Relaxed crystal structures

AgCuIn2Se4 (I-4), relaxed in r2SCAN+rVV10:
{"group": "I-4", "cell": {"a": 5.911, "c": 11.831}, "sites": [["Ag", "2a", 0, 0, 0], ["Cu", "2c", 0, 0.5, 0.25], ["In", "2b", 0, 0, 0.5], ["In", "2d", 0, 0.5, 0.75], ["Se", "8g", 0.2338, 0.263, 0.3678]]}

AgCuHgSiS4 (I-4), relaxed in r2SCAN+rVV10:
{"group": "I-4", "cell": {"a": 5.551, "c": 10.589}, "sites": [["Ag", "2a", 0, 0, 0], ["Cu", "2b", 0, 0, 0.5], ["Hg", "2c", 0, 0.5, 0.25], ["Si", "2d", 0, 0.5, 0.75], ["S", "8g", 0.1976, 0.2658, 0.6273]]}

AgCuHgSiS4 (Pc), relaxed in r2SCAN+rVV10:
{"group": "Pn", "cell": {"a": 7.845, "b": 6.518, "c": 6.396, "beta": 89.75}, "sites": [["Ag", "2a", 0, 0.8479, 0], ["Si", "2a", 0.5006, 0.8156, -0.0022], ["Cu", "2a", 0.2526, 0.3163, 0.0083], ["Hg", "2a", 0.7449, 0.3142, 0.0113], ["S", "2a", 0.9786, 0.8733, 0.3939], ["S", "2a", 0.5203, 0.7984, 0.33], ["S", "2a", 0.2247, 0.3146, 0.3618], ["S", "2a", 0.7756, 0.3465, 0.4054]]}

AgCuHgSiS4 (I-4), relaxed in r2SCAN+rVV10:
{"group": "I-4", "cell": {"a": 5.661, "c": 10.187}, "sites": [["Ag", "2a", 0, 0, 0], ["Si", "2b", 0, 0, 0.5], ["Cu", "2c", 0, 0.5, 0.25], ["Hg", "2d", 0, 0.5, 0.75], ["S", "8g", 0.1977, 0.2397, 0.3807]]}

AgCuAl2S4 (I-42m), relaxed in r2SCAN+rVV10:
{"group": "I-42m", "cell": {"a": 5.291, "c": 11.138}, "sites": [["Ag", "2a", 0, 0, 0], ["Cu", "2b", 0, 0, 0.5], ["Al", "4d", 0, 0.5, 0.25], ["S", "8i", 0.233, 0.233, 0.3655]]}

AgCuAl2S4 (I-4), relaxed in r2SCAN+rVV10:
{"group": "I-4", "cell": {"a": 5.466, "c": 10.457}, "sites": [["Ag", "2a", 0, 0, 0], ["Al", "2b", 0, 0, 0.5], ["Cu", "2c", 0, 0.5, 0.25], ["Al", "2d", 0, 0.5, 0.75], ["S", "8g", 0.2341, 0.2253, 0.3672]]}

AgCuAl2Te4 (I-4), relaxed in r2SCAN+rVV10:
{"group": "I-4", "cell": {"a": 6.16, "c": 12.05}, "sites": [["Ag", "2a", 0, 0, 0], ["Cu", "2c", 0, 0.5, 0.25], ["Al", "2b", 0, 0, 0.5], ["Al", "2d", 0, 0.5, 0.75], ["Te", "8g", 0.2372, 0.2445, 0.3692]]}

AgCu2SbS4 (I-42m), relaxed in r2SCAN+rVV10:
{"group": "I-42m", "cell": {"a": 5.551, "c": 10.658}, "sites": [["Ag", "2a", 0, 0, 0], ["Cu", "4d", 0, 0.5, 0.25], ["Sb", "2b", 0, 0, 0.5], ["S", "8i", 0.241, 0.241, 0.36]]}

AgCu2SbS4 (I-4), relaxed in r2SCAN+rVV10:
{"group": "I-4", "cell": {"a": 5.455, "c": 11.04}, "sites": [["Cu", "2a", 0, 0, 0], ["Sb", "2b", 0, 0, 0.5], ["Ag", "2c", 0, 0.5, 0.25], ["Cu", "2d", 0, 0.5, 0.75], ["S", "8g", 0.279, 0.2411, 0.3773]]}
